Relaxed point defects in Cd3Ga2Ge3O12 (Ia-3d)

Each is one defect in a periodic cell, named by the atoms that it adds and removes. Nearby atoms may have rearranged, and its site needn't be the most stable one. Unless it was free, the lattice is the bulk crystal's, which may come from another functional.

Cd in place of one O atom (Cd13Ga8Ge12O47, charge +2), loosely relaxed in r2SCAN:
80
Lattice="6.1077 6.1077 -6.1077 6.1077 6.1077 6.1077 6.1077 -6.1077 -6.1077" pbc="T T T"
O 11.813 0.648 -10.434
Ge 10.64 -0.036 -9.309
Ga 15.229 3.056 -9.152
Ga 9.194 3.009 -9.144
O 13.43 2.389 -8.717
O 9.605 1.175 -8.528
Ge 12.239 3.025 -7.581
O 8.557 3.387 -7.304
O 7.939 -0.387 -6.723
O 6.756 -4.31 -6.528
O 11.658 1.741 -6.434
O 12.81 4.28 -6.442
Ge 9.141 -1.541 -6.114
Ga 6.103 -0.026 -6.082
Cd 9.137 1.508 -6.074
Ge 9.156 4.576 -6.134
Cd 15.255 4.559 -6.094
Ga 6.112 6.079 -6.104
O 6.742 1.801 -5.675
O 10.436 -0.432 -5.53
O 7.948 5.695 -5.487
O 14.066 6.513 -5.537
O 8.516 -2.645 -4.88
O 14.591 2.527 -4.876
O 9.785 3.452 -4.893
Cd 6.104 -3.073 -4.562
Ge 6.103 3.031 -4.575
Cd 12.682 1.35 -4.498
Cd 11.942 3.782 -4.465
O 6.495 -0.664 -4.27
O 11.859 5.874 -4.238
O 15.577 4.864 -3.754
O 8.842 1.149 -3.682
O 9.497 7.365 -3.664
O 4.867 2.412 -3.463
O 7.358 3.619 -3.459
O 13.438 8.547 -3.456
Cd 7.648 6.053 -3.155
Ge 7.644 -0.023 -3.082
Ga 9.166 3.011 -3.061
Cd 4.605 -0.019 -3.044
Ga 3.059 3.024 -3.041
Ge 10.656 6.233 -2.974
Cd 13.754 6.185 -2.98
Cd 10.67 -0.157 -2.945
O 11.071 2.386 -2.759
O 13.416 3.671 -2.7
O 4.906 -2.482 -2.591
O 9.623 4.881 -2.478
O 8.715 -1.257 -2.386
O 2.731 1.182 -2.315
O 5.701 5.331 -2.071
O 6.521 0.643 -1.878
O 11.8 6.785 -1.754
Cd 6.134 2.98 -1.577
Ge 12.234 3.016 -1.526
Cd 12.229 9.127 -1.498
O 8.597 2.668 -1.237
O 3.663 3.476 -1.24
O 9.777 8.767 -1.203
O 10.406 0.386 -0.661
O 4.308 -0.412 -0.579
O 7.909 6.454 -0.622
O 11.599 4.239 -0.415
Ga 6.004 5.878 -0.363
Ga 6.137 0.121 -0.058
Cd 3.068 1.532 0.013
Ge 9.197 1.521 -0.02
Cd 9.182 4.545 0.026
Ge 9.186 7.582 -0.04
O 5.476 1.922 0.32
O 6.762 4.301 0.404
O 11.561 10.371 0.441
O 10.366 6.447 0.621
O 9.805 2.629 1.228
Ge 6.11 3.067 1.525
O 8.847 4.839 2.512
O 4.875 3.668 2.658
Ge 7.711 6.01 3.206
O 6.519 5.345 4.35

Cd in place of one O atom (Cd13Ga8Ge12O47, charge +4), loosely relaxed in r2SCAN:
80
Lattice="6.1077 6.1077 -6.1077 6.1077 6.1077 6.1077 6.1077 -6.1077 -6.1077" pbc="T T T"
O 11.763 0.629 -10.416
Ga 9.215 -2.992 -9.155
Ge 10.629 -0.019 -9.246
Ga 15.2 3.021 -9.152
O 13.407 2.351 -8.751
O 9.571 1.214 -8.487
Ge 12.243 3.008 -7.588
O 8.477 3.9 -7.354
O 7.954 -0.409 -6.79
O 6.714 -4.284 -6.493
O 12.84 4.301 -6.515
Ga 12.123 -0.082 -6.383
O 11.707 1.799 -6.332
Ge 9.153 -1.533 -6.124
Cd 9.13 1.484 -6.094
Cd 15.219 4.575 -6.13
Ge 9.205 4.682 -5.879
O 6.785 1.845 -5.754
O 10.403 -0.398 -5.5
O 7.897 5.793 -5.488
O 14.053 6.52 -5.515
O 8.532 -2.639 -4.89
O 9.749 3.338 -4.915
O 14.515 2.384 -4.781
Ge 6.126 3.084 -4.652
Cd 6.13 -3.044 -4.574
Cd 12.032 3.508 -4.61
O 6.502 -0.655 -4.336
O 11.831 5.66 -4.284
O 15.578 4.897 -3.768
Cd 13.052 1.145 -3.728
O 8.766 1.159 -3.675
O 9.524 7.334 -3.661
O 4.857 2.469 -3.551
O 7.335 3.67 -3.497
O 13.472 8.613 -3.402
Cd 4.633 0.096 -3.254
Cd 10.528 -0.201 -3.065
Ge 7.585 -0.032 -3.077
Ga 9.133 2.978 -3.056
Cd 7.613 6.09 -3.112
Cd 13.725 6.186 -3.064
Ge 10.664 6.145 -3.03
O 11.112 2.3 -2.783
O 13.439 3.553 -2.708
O 4.888 -2.508 -2.586
O 9.598 4.824 -2.529
O 8.649 -1.281 -2.41
O 2.689 0.987 -2.294
O 5.654 5.37 -1.964
O 6.444 0.647 -1.897
O 11.813 6.752 -1.832
Cd 6.11 3.02 -1.59
Ge 12.208 3.025 -1.521
Cd 12.073 9.047 -1.532
O 8.524 2.671 -1.251
O 3.675 3.444 -1.243
O 9.701 8.794 -1.161
O 10.358 0.361 -0.735
O 7.905 6.445 -0.661
O 4.289 -0.346 -0.491
O 11.568 4.272 -0.466
Ge 9.165 1.5 -0.078
Cd 9.18 4.558 -0.051
Ga 12.13 0.047 -0.01
Ga 6.135 0.117 -0.047
Ga 12.237 6.086 -0.044
Ge 9.133 7.567 -0.036
Cd 3.093 1.588 0.063
O 11.619 10.398 0.294
O 5.582 1.989 0.355
O 6.766 4.529 0.63
O 10.391 6.479 0.552
O 9.859 2.601 1.119
Ge 6.14 3.155 1.57
O 8.916 4.791 2.385
O 4.849 3.649 2.7
Ga 9.286 2.935 2.892
Ge 8.196 5.401 3.868
O 6.454 5.652 4.023

Cd in place of one O atom (Cd13Ga8Ge12O47, charge +3, atomic moments summing to 0.7 μB), loosely relaxed in r2SCAN:
80
Lattice="6.1077 6.1077 -6.1077 6.1077 6.1077 6.1077 6.1077 -6.1077 -6.1077" pbc="T T T"
O 11.77 0.656 -10.4
Ga 9.218 -2.989 -9.16
Ge 10.64 0.012 -9.217
O 13.418 2.396 -8.765
O 9.562 1.247 -8.491
Ge 12.222 3.049 -7.634
O 8.524 3.877 -7.385
O 7.961 -0.401 -6.8
O 6.718 -4.3 -6.496
O 12.834 4.302 -6.515
O 11.623 1.838 -6.439
Ga 12.126 -0.06 -6.316
Ge 9.149 -1.538 -6.135
Cd 9.146 1.49 -6.096
Cd 15.223 4.576 -6.122
Ga 18.239 6.123 -6.087
Ge 9.215 4.674 -5.899
O 6.781 1.856 -5.757
O 10.39 -0.406 -5.505
O 7.907 5.766 -5.464
O 14.042 6.524 -5.484
O 8.521 -2.64 -4.901
O 9.738 3.35 -4.904
O 14.627 2.505 -4.829
Cd 6.133 -3.036 -4.601
Ge 6.122 3.054 -4.603
Cd 12.036 3.418 -4.607
O 6.522 -0.636 -4.33
O 11.803 5.592 -4.281
Cd 13.155 1.042 -3.968
O 8.773 1.18 -3.689
O 15.592 4.921 -3.721
O 9.523 7.338 -3.663
O 4.87 2.426 -3.487
O 7.333 3.667 -3.467
O 13.455 8.602 -3.406
Cd 4.633 0.047 -3.205
Ga 9.12 -3.054 -3.068
Cd 10.627 -0.106 -3.078
Ge 7.619 -0.022 -3.075
Cd 7.607 6.108 -3.089
Cd 13.713 6.167 -3.067
Ga 9.134 2.992 -3.037
Ge 10.661 6.143 -3.03
O 4.886 -2.435 -2.65
O 11.044 2.363 -2.736
O 13.447 3.55 -2.72
O 9.56 4.86 -2.494
O 8.719 -1.248 -2.425
O 2.62 0.985 -2.336
O 6.471 0.629 -1.884
O 5.671 5.424 -1.936
O 11.811 6.761 -1.837
Cd 6.119 3.028 -1.546
Ge 12.222 3.007 -1.538
Cd 12.074 9.098 -1.524
O 8.517 2.653 -1.241
O 3.674 3.426 -1.239
O 9.741 8.797 -1.209
O 10.349 0.359 -0.688
O 7.915 6.486 -0.596
O 4.285 -0.352 -0.53
O 11.599 4.269 -0.47
Ge 9.158 1.502 -0.055
Cd 9.182 4.562 -0.072
Ga 6.131 0.085 -0.039
Ga 12.248 6.089 -0.045
Ge 9.189 7.601 -0.044
Cd 3.078 1.578 0.058
O 5.522 1.902 0.381
O 6.739 4.355 0.422
O 11.568 10.379 0.393
O 10.408 6.476 0.565
O 9.843 2.628 1.13
Ge 6.131 3.105 1.537
O 8.809 4.809 2.37
O 4.866 3.671 2.654
Ga 9.257 2.963 2.905
Ge 8.118 5.402 3.881
O 6.403 5.494 4.236

Cd in place of one Ga atom (Cd13Ga7Ge12O48, charge -1), relaxed in r2SCAN:
80
Lattice="6.1077 6.1077 -6.1077 6.1077 6.1077 6.1077 6.1077 -6.1077 -6.1077" pbc="T T T"
O 11.808 0.761 -10.171
Ge 10.668 0.02 -9.072
O 13.459 2.443 -8.758
O 9.492 1.218 -8.48
Ge 12.227 3.053 -7.652
O 8.57 3.473 -7.32
O 7.929 -0.44 -6.738
O 6.868 -4.06 -6.518
O 11.588 1.82 -6.55
O 12.841 4.264 -6.5
Ge 9.162 -1.542 -6.099
Ga 6.109 0 -6.109
Cd 9.149 1.515 -6.109
Ge 9.255 4.558 -6.089
Cd 15.267 4.594 -6.112
O 6.792 1.779 -5.695
O 10.373 -0.391 -5.486
O 8.156 5.7 -5.351
O 13.996 6.522 -5.426
O 8.552 -2.649 -4.868
O 14.662 2.678 -4.897
O 9.847 3.382 -4.891
Cd 6.112 -3.05 -4.595
Ge 6.089 2.962 -4.561
Cd 12.218 3.039 -4.595
O 6.501 -0.625 -4.266
O 12.631 0.683 -4.329
O 11.777 5.48 -4.289
O 8.787 1.213 -3.665
O 9.567 7.349 -3.666
O 15.691 4.898 -3.648
O 7.319 3.647 -3.476
O 4.891 2.371 -3.384
O 13.428 8.553 -3.431
Ga 3.055 -3.054 -3.055
Ge 7.651 -0.01 -3.054
Cd 10.702 -0.002 -3.058
Ga 3.055 3.054 -3.055
Ga 9.163 3.054 -3.055
Cd 7.623 6.11 -3.052
Ge 10.675 6.118 -3.056
Cd 13.73 6.109 -3.07
Cd 4.595 -0.001 -3.041
O 4.897 -2.445 -2.68
O 13.435 3.738 -2.728
O 11.006 2.461 -2.636
O 2.635 1.211 -2.462
O 8.759 -1.241 -2.445
O 9.539 4.895 -2.447
O 6.549 0.628 -1.822
O 5.695 5.425 -1.782
O 11.825 6.733 -1.845
Ge 12.237 3.146 -1.551
Cd 6.108 3.069 -1.516
Cd 12.214 9.158 -1.516
O 8.479 2.725 -1.22
O 3.664 3.43 -1.214
O 9.774 8.757 -1.243
O 10.17 0.409 -0.76
O 4.329 -0.415 -0.685
O 7.953 6.499 -0.626
O 11.533 4.329 -0.417
Cd 0.002 0 -0.002
Ga 6.108 0 -0.001
Cd 3.059 1.515 0.001
Ge 9.071 1.549 -0.022
Cd 9.178 4.594 -0.003
Ga 6.109 6.108 -0.001
Ge 9.164 7.65 -0.012
O 5.485 1.844 0.389
O 6.738 4.288 0.438
O 11.457 10.169 0.406
O 10.397 6.548 0.627
O 9.755 2.635 1.208
Ge 6.099 3.055 1.54
O 8.834 4.89 2.369
O 4.867 3.666 2.647
Ge 7.658 6.088 2.961
Ga 3.055 3.054 3.053
O 6.517 5.349 4.059

Cd in place of one Ge atom (Cd13Ga8Ge11O48, charge -2), loosely relaxed in r2SCAN:
80
Lattice="6.1077 6.1077 -6.1077 6.1077 6.1077 6.1077 6.1077 -6.1077 -6.1077" pbc="T T T"
O 11.801 0.588 -10.407
Ge 10.689 0 -9.162
O 13.341 2.43 -8.806
O 9.578 1.245 -8.574
Ge 12.17 3.053 -7.656
O 8.555 3.444 -7.348
O 8.037 -0.356 -6.733
O 12.925 4.257 -6.634
O 6.716 -4.293 -6.499
O 11.541 1.873 -6.477
Ge 9.208 -1.506 -6.11
Ga 12.209 0.03 -6.095
Ga 6.167 0.052 -6.125
Cd 9.156 1.545 -6.089
Ge 9.161 4.569 -6.106
Cd 15.264 4.563 -6.128
Ga 12.276 6.055 -6.093
O 6.817 1.85 -5.583
O 7.888 5.642 -5.528
O 14.144 6.464 -5.485
O 10.418 -0.382 -5.446
O 8.453 -2.527 -4.904
O 14.663 2.663 -4.869
O 9.739 3.457 -4.854
Cd 6.113 -3.034 -4.599
Ge 6.063 3.055 -4.561
Cd 12.235 3.092 -4.58
O 12.117 5.292 -4.397
O 6.49 -0.592 -4.277
O 12.608 0.66 -4.25
O 9.26 7.45 -3.869
O 8.78 1.223 -3.648
O 15.685 4.862 -3.643
O 13.489 8.579 -3.519
O 4.853 2.391 -3.437
O 7.234 3.679 -3.411
Ga 9.101 -3.069 -3.108
Cd 4.585 0 -3.055
Ge 7.635 0.001 -3.055
Cd 10.685 0 -3.054
Cd 7.645 6.106 -3.054
Cd 10.69 6.11 -3.058
Cd 13.732 6.107 -3.054
Ga 3.061 3.04 -3.025
Ga 9.103 3.071 -3.002
O 4.852 -2.391 -2.672
O 10.986 2.455 -2.64
O 13.49 3.635 -2.589
O 8.781 -1.221 -2.462
O 2.662 1.195 -2.395
O 9.265 4.767 -2.241
O 6.49 0.594 -1.832
O 5.692 5.518 -1.81
O 12.114 6.922 -1.713
Cd 6.114 3.034 -1.51
Ge 12.217 3.056 -1.516
Cd 12.234 9.122 -1.53
O 9.738 8.758 -1.256
O 8.454 2.529 -1.205
O 3.729 3.421 -1.18
O 10.418 0.382 -0.663
O 4.284 -0.414 -0.599
O 7.888 6.572 -0.582
O 11.639 4.308 -0.404
Cd 3.034 1.525 0.037
Ge 9.208 1.506 0
Cd 9.144 4.582 -0.04
Ge 9.161 7.646 -0.004
Ga 12.209 12.185 -0.014
O 5.531 1.798 0.403
O 6.715 4.293 0.39
O 11.54 10.341 0.367
O 10.391 6.522 0.597
O 9.837 2.686 1.179
Ge 6.109 3.051 1.515
O 8.769 4.912 2.393
O 4.878 3.651 2.639
Ga 9.168 3.067 3.023
Ge 7.635 6.107 3.053
O 6.5 5.447 4.248

Cd in place of one Ge atom (Cd13Ga8Ge11O48, charge -1, atomic moments summing to 0.9 μB), loosely relaxed in r2SCAN:
80
Lattice="6.1077 6.1077 -6.1077 6.1077 6.1077 6.1077 6.1077 -6.1077 -6.1077" pbc="T T T"
O 11.799 0.594 -10.406
Ge 10.687 0 -9.162
O 13.356 2.431 -8.793
O 9.573 1.241 -8.565
Ge 12.173 3.052 -7.649
O 8.553 3.441 -7.34
O 8.024 -0.376 -6.722
O 12.908 4.258 -6.602
O 6.714 -4.287 -6.498
O 11.545 1.869 -6.476
Ge 9.211 -1.521 -6.108
Ga 6.166 0.033 -6.101
Ga 12.207 0.025 -6.093
Cd 9.163 1.542 -6.089
Ge 9.159 4.575 -6.11
Cd 15.27 4.566 -6.128
Ga 12.274 6.074 -6.117
O 6.801 1.849 -5.615
O 7.893 5.655 -5.526
O 14.132 6.484 -5.496
O 10.411 -0.391 -5.445
O 8.475 -2.573 -4.9
O 14.661 2.667 -4.877
O 9.759 3.476 -4.852
Cd 6.106 -3.041 -4.593
Ge 6.065 3.056 -4.568
Cd 12.244 3.083 -4.579
O 12.113 5.334 -4.386
O 6.499 -0.612 -4.269
O 12.605 0.66 -4.252
O 9.262 7.43 -3.879
O 8.78 1.224 -3.658
O 15.68 4.867 -3.652
O 13.481 8.571 -3.505
O 4.858 2.395 -3.443
O 7.249 3.678 -3.424
Ga 9.107 -3.065 -3.084
Cd 4.585 -0.001 -3.055
Ge 7.641 0 -3.055
Cd 10.688 0 -3.054
Cd 7.612 6.107 -3.055
Cd 10.668 6.109 -3.055
Cd 13.759 6.107 -3.054
Ga 3.061 3.041 -3.034
Ga 9.108 3.065 -3.026
O 4.857 -2.395 -2.666
O 10.984 2.471 -2.649
O 13.481 3.644 -2.604
O 8.78 -1.223 -2.452
O 2.66 1.199 -2.406
O 9.264 4.786 -2.231
O 6.499 0.612 -1.84
O 5.691 5.513 -1.811
O 12.113 6.882 -1.723
Cd 6.106 3.041 -1.516
Ge 12.219 3.059 -1.519
Cd 12.244 9.133 -1.53
O 9.758 8.739 -1.257
O 8.476 2.574 -1.209
O 3.725 3.42 -1.19
O 10.411 0.391 -0.664
O 4.287 -0.408 -0.596
O 7.894 6.56 -0.584
O 11.625 4.311 -0.411
Cd 3.028 1.518 -0.003
Ge 9.211 1.521 -0.002
Cd 9.136 4.59 0
Ge 9.159 7.641 0
Ga 12.207 12.19 -0.016
O 5.518 1.797 0.409
O 6.714 4.287 0.389
O 11.545 10.346 0.366
O 10.394 6.516 0.595
O 9.833 2.687 1.188
Ge 6.111 3.049 1.516
O 8.767 4.908 2.404
O 4.876 3.636 2.647
Ga 9.168 3.067 3.032
Ge 7.632 6.108 3.053
O 6.497 5.448 4.25

Ga in place of one O atom (Cd12Ga9Ge12O47, charge +1), loosely relaxed in r2SCAN:
80
Lattice="6.1077 6.1077 -6.1077 6.1077 6.1077 6.1077 6.1077 -6.1077 -6.1077" pbc="T T T"
O 11.799 0.647 -10.444
Ge 10.646 -0.015 -9.279
Ga 9.207 3.019 -9.174
O 13.501 2.354 -8.744
O 9.488 1.161 -8.646
Ge 12.239 3.018 -7.682
O 8.563 3.421 -7.337
O 7.965 -0.384 -6.758
O 11.388 1.73 -6.821
O 6.747 -4.295 -6.519
O 12.861 4.234 -6.526
Ga 11.98 -0.061 -6.394
Ge 9.141 -1.52 -6.081
Ga 6.16 -0.026 -6.11
Cd 9.112 1.547 -6.083
Ge 9.133 4.588 -6.132
Cd 15.249 4.559 -6.097
O 6.74 1.833 -5.713
O 7.93 5.733 -5.527
O 14.055 6.482 -5.476
O 10.355 -0.366 -5.433
O 8.518 -2.668 -4.891
O 9.644 3.482 -4.84
Ga 13.169 1.41 -4.657
Cd 6.122 -3.064 -4.613
Ge 6.124 3.056 -4.581
Cd 11.829 3.384 -4.603
O 6.562 -0.637 -4.285
O 11.805 5.569 -4.245
O 15.654 4.822 -3.733
O 9.57 7.348 -3.69
O 8.784 1.219 -3.644
O 13.437 8.584 -3.487
O 4.933 2.399 -3.442
O 7.323 3.693 -3.437
Cd 7.626 6.102 -3.201
Ga 9.168 -3.04 -3.073
Cd 13.729 6.078 -3.061
Cd 4.657 -0.049 -3.032
Ge 7.664 -0.015 -3.047
Cd 10.717 0.013 -3.017
Ga 3.132 3.029 -2.958
Ga 9.105 3.055 -2.983
Ge 10.67 6.15 -2.997
O 4.954 -2.444 -2.729
O 13.473 3.6 -2.677
O 10.928 2.429 -2.575
O 8.782 -1.238 -2.415
O 9.506 4.953 -2.365
O 2.868 1.187 -2.216
O 5.718 5.406 -2.011
O 6.533 0.608 -1.829
O 11.828 6.765 -1.812
Cd 6.126 3.006 -1.54
Ge 12.237 3.032 -1.534
Cd 12.273 9.184 -1.549
O 8.476 2.678 -1.172
O 3.757 3.526 -1.183
O 9.854 8.786 -1.239
O 4.335 -0.47 -0.57
O 10.357 0.372 -0.642
O 11.634 4.275 -0.424
O 7.858 6.637 -0.297
Ga 6.141 0.022 -0.015
Ga 12.201 -0.001 -0.038
Cd 3.12 1.531 0.035
Ge 9.156 1.515 -0.004
Ge 9.355 7.617 -0.047
Cd 9.128 4.567 0.08
O 5.523 1.868 0.374
O 6.681 4.401 0.407
O 11.593 10.374 0.394
O 10.443 6.413 0.598
O 9.804 2.648 1.191
O 8.682 8.623 1.282
Ge 6.107 3.11 1.511
O 8.891 4.841 2.516
O 4.875 3.719 2.633
Ge 7.792 6.11 3.149
O 6.513 5.466 4.256

Ga in place of one O atom (Cd12Ga9Ge12O47, charge +3), loosely relaxed in r2SCAN:
80
Lattice="6.1077 6.1077 -6.1077 6.1077 6.1077 6.1077 6.1077 -6.1077 -6.1077" pbc="T T T"
O 11.787 0.665 -10.454
Ge 10.63 0.003 -9.301
Ga 9.176 3.024 -9.127
O 13.466 2.324 -8.663
O 9.601 1.191 -8.479
Ge 12.284 3.002 -7.546
O 8.513 3.419 -7.321
O 7.918 -0.408 -6.766
O 6.757 -4.307 -6.529
O 12.831 4.241 -6.393
O 11.841 1.722 -6.234
Ge 9.089 -1.55 -6.097
Ga 6.134 -0.058 -6.099
Ge 9.143 4.58 -6.137
Cd 15.256 4.594 -6.111
Cd 9.036 1.528 -6.047
O 6.715 1.807 -5.694
O 10.327 -0.383 -5.485
O 7.918 5.707 -5.544
O 14.043 6.512 -5.488
O 8.476 -2.673 -4.882
Ga 13.254 1.302 -4.898
O 14.7 2.52 -4.914
O 9.721 3.441 -4.889
Cd 6.087 -3.08 -4.557
Ge 6.105 3.055 -4.592
Cd 11.904 3.558 -4.46
O 6.5 -0.691 -4.267
O 11.819 5.703 -4.237
O 8.773 1.168 -3.656
O 15.588 4.882 -3.745
O 9.519 7.352 -3.686
O 4.873 2.435 -3.47
O 7.333 3.648 -3.455
O 13.426 8.553 -3.463
Cd 7.631 6.055 -3.238
Ga 9.137 -3.055 -3.075
Ge 7.621 -0.045 -3.056
Cd 10.626 -0.062 -2.992
Cd 4.613 -0.032 -3.015
Ga 9.126 3.02 -3.025
Ga 3.092 3.074 -3.004
Ge 10.646 6.182 -2.993
Cd 13.728 6.171 -3.024
O 11.009 2.378 -2.716
O 13.421 3.608 -2.729
O 4.919 -2.533 -2.533
O 8.709 -1.277 -2.387
O 9.534 4.912 -2.426
O 2.742 1.226 -2.331
O 5.729 5.41 -2.064
O 6.503 0.6 -1.84
O 11.771 6.776 -1.771
Cd 6.143 2.941 -1.576
Ge 12.225 2.999 -1.539
Cd 12.248 9.172 -1.535
O 8.537 2.678 -1.197
O 3.708 3.512 -1.21
O 9.864 8.811 -1.249
O 10.365 0.405 -0.653
O 4.3 -0.424 -0.589
O 11.595 4.23 -0.433
Ga 5.835 5.819 -0.319
O 7.956 6.535 -0.343
Ge 9.415 7.606 -0.09
Ga 12.191 0.002 -0.036
Ga 6.118 0.065 -0.012
Cd 3.076 1.526 0.009
Ge 9.161 1.53 0.012
Cd 9.187 4.538 0.042
O 5.482 1.89 0.343
O 6.713 4.337 0.42
O 11.58 10.384 0.388
O 10.447 6.416 0.647
O 9.787 2.642 1.255
Ge 6.088 3.064 1.526
O 8.824 4.879 2.511
O 4.855 3.712 2.621
Ge 7.709 6.114 3.143
O 6.449 5.492 4.21

Ga in place of one O atom (Cd12Ga9Ge12O47, charge +5), loosely relaxed in r2SCAN:
80
Lattice="6.1077 6.1077 -6.1077 6.1077 6.1077 6.1077 6.1077 -6.1077 -6.1077" pbc="T T T"
O 11.873 0.597 -10.364
Ga 9.28 -2.838 -9.222
Ga 9.373 2.935 -9.18
Ge 10.736 0.045 -9.148
Ga 15.159 3.006 -9.11
O 13.407 2.3 -8.575
O 11.033 3.548 -8.387
O 9.659 1.225 -8.345
O 8.366 3.909 -7.686
Ge 12.345 3.008 -7.364
O 7.936 -0.47 -6.804
O 6.779 -4.355 -6.552
O 12.799 4.364 -6.321
Ge 9.086 4.69 -6.272
Ge 9.126 -1.599 -6.127
Ga 6.143 -0.065 -6.125
Cd 9.079 1.406 -6.074
Cd 15.243 4.6 -6.14
O 12.104 1.789 -5.851
O 6.79 1.809 -5.71
O 14.077 6.554 -5.558
O 10.404 -0.471 -5.543
O 7.861 5.693 -5.52
O 9.54 3.361 -5.16
O 8.478 -2.66 -4.859
O 14.675 2.606 -4.919
Ge 6.082 3.021 -4.625
Cd 6.146 -3.115 -4.511
Cd 11.545 3.91 -4.529
O 6.477 -0.716 -4.303
O 11.855 6.002 -4.307
Ga 13.101 1.927 -4.077
O 8.791 1.143 -3.664
O 15.63 5.031 -3.687
O 9.4 7.298 -3.637
O 4.828 2.413 -3.482
O 7.279 3.643 -3.452
O 13.513 8.588 -3.433
Cd 10.58 -0.209 -3.075
Ge 7.585 -0.061 -3.084
Cd 4.565 0.063 -3.108
Ga 9.035 2.97 -3.124
Cd 7.642 5.984 -3.112
Cd 13.764 6.264 -3.068
O 11.332 2.178 -2.995
Ge 10.659 6.25 -3.01
O 13.445 3.527 -2.867
O 9.794 4.72 -2.712
O 8.636 -1.292 -2.377
O 6.463 0.68 -1.924
O 5.726 5.399 -1.815
O 11.808 6.759 -1.784
Ge 12.276 2.933 -1.586
Cd 6.095 3.041 -1.635
Cd 12.066 9.079 -1.473
O 8.65 2.736 -1.223
O 3.556 3.319 -1.248
O 9.736 8.732 -1.202
O 10.405 0.392 -0.729
O 4.236 -0.215 -0.609
O 8.016 6.289 -0.567
O 11.639 4.187 -0.529
Ga 6.16 0.211 -0.091
Ga 6.116 5.995 -0.085
Ge 9.234 1.516 -0.041
Cd 9.403 4.511 -0.004
Ge 9.208 7.534 -0.038
Cd 2.968 1.535 0.127
O 5.661 2.155 0.263
O 11.506 10.358 0.422
O 10.465 6.497 0.611
O 9.968 2.487 1.245
O 6.729 4.841 1.385
Ge 6.109 3.115 1.655
O 9.183 4.699 2.289
O 4.765 3.51 2.702
O 8.085 6.966 3.041
Ge 7.689 5.223 3.108
O 6.262 5.322 4.155
Ga 6.059 6.059 6.057

Ga in place of one O atom (Cd12Ga9Ge12O47, charge +2, atomic moments summing to 0.8 μB), loosely relaxed in r2SCAN:
80
Lattice="6.1077 6.1077 -6.1077 6.1077 6.1077 6.1077 6.1077 -6.1077 -6.1077" pbc="T T T"
O 11.796 0.64 -10.437
Ge 10.625 -0.019 -9.298
Ga 9.194 3.018 -9.141
O 13.484 2.352 -8.714
O 9.574 1.175 -8.513
Ge 12.276 3.014 -7.606
O 8.539 3.41 -7.319
O 7.908 -0.4 -6.774
O 6.743 -4.299 -6.514
O 12.859 4.249 -6.455
Ga 11.872 -0.275 -6.392
O 11.735 1.732 -6.418
Ge 9.055 -1.559 -6.098
Ga 6.138 -0.039 -6.096
Ge 9.139 4.582 -6.128
Cd 15.246 4.59 -6.117
Cd 9.057 1.531 -6.048
O 6.732 1.828 -5.697
O 10.269 -0.397 -5.456
O 7.921 5.709 -5.515
O 14.041 6.51 -5.483
O 8.475 -2.694 -4.886
Ga 13.179 1.301 -4.902
O 14.672 2.495 -4.895
O 9.702 3.456 -4.865
Cd 6.098 -3.08 -4.571
Ge 6.107 3.064 -4.59
Cd 11.905 3.473 -4.493
O 6.539 -0.673 -4.271
O 11.808 5.635 -4.239
O 15.594 4.852 -3.752
O 9.541 7.354 -3.682
O 8.776 1.203 -3.649
O 4.871 2.439 -3.475
O 13.433 8.547 -3.469
O 7.321 3.67 -3.441
Cd 7.629 6.085 -3.182
Ga 9.155 -3.049 -3.074
Ge 7.648 -0.032 -3.053
Cd 4.631 -0.05 -3.019
Cd 10.677 -0.017 -2.993
Ga 3.077 3.045 -2.98
Ga 9.113 3.041 -3.002
Cd 13.725 6.146 -3.034
Ge 10.652 6.165 -2.993
O 13.426 3.627 -2.684
O 4.933 -2.501 -2.612
O 10.965 2.4 -2.642
O 8.757 -1.254 -2.408
O 9.525 4.923 -2.402
O 2.782 1.2 -2.296
O 5.695 5.394 -2.036
O 6.516 0.605 -1.84
O 11.783 6.776 -1.783
Cd 6.126 2.949 -1.566
Ge 12.212 3.019 -1.521
Cd 12.261 9.19 -1.539
O 8.509 2.684 -1.182
O 3.701 3.511 -1.202
O 9.877 8.82 -1.231
O 4.31 -0.442 -0.582
O 10.361 0.393 -0.642
O 11.592 4.25 -0.407
O 7.98 6.56 -0.37
Ge 9.413 7.612 -0.072
Ga 6.124 0.04 -0.013
Ga 12.199 0.001 -0.037
Cd 3.076 1.515 0.009
Ge 9.158 1.527 0.006
Cd 9.179 4.561 0.059
O 5.486 1.867 0.361
O 6.681 4.336 0.403
O 11.584 10.387 0.388
O 10.474 6.443 0.668
O 9.797 2.634 1.235
Ge 6.093 3.061 1.526
O 8.866 4.839 2.511
O 4.87 3.715 2.626
Ge 7.738 6.103 3.102
O 6.488 5.484 4.228
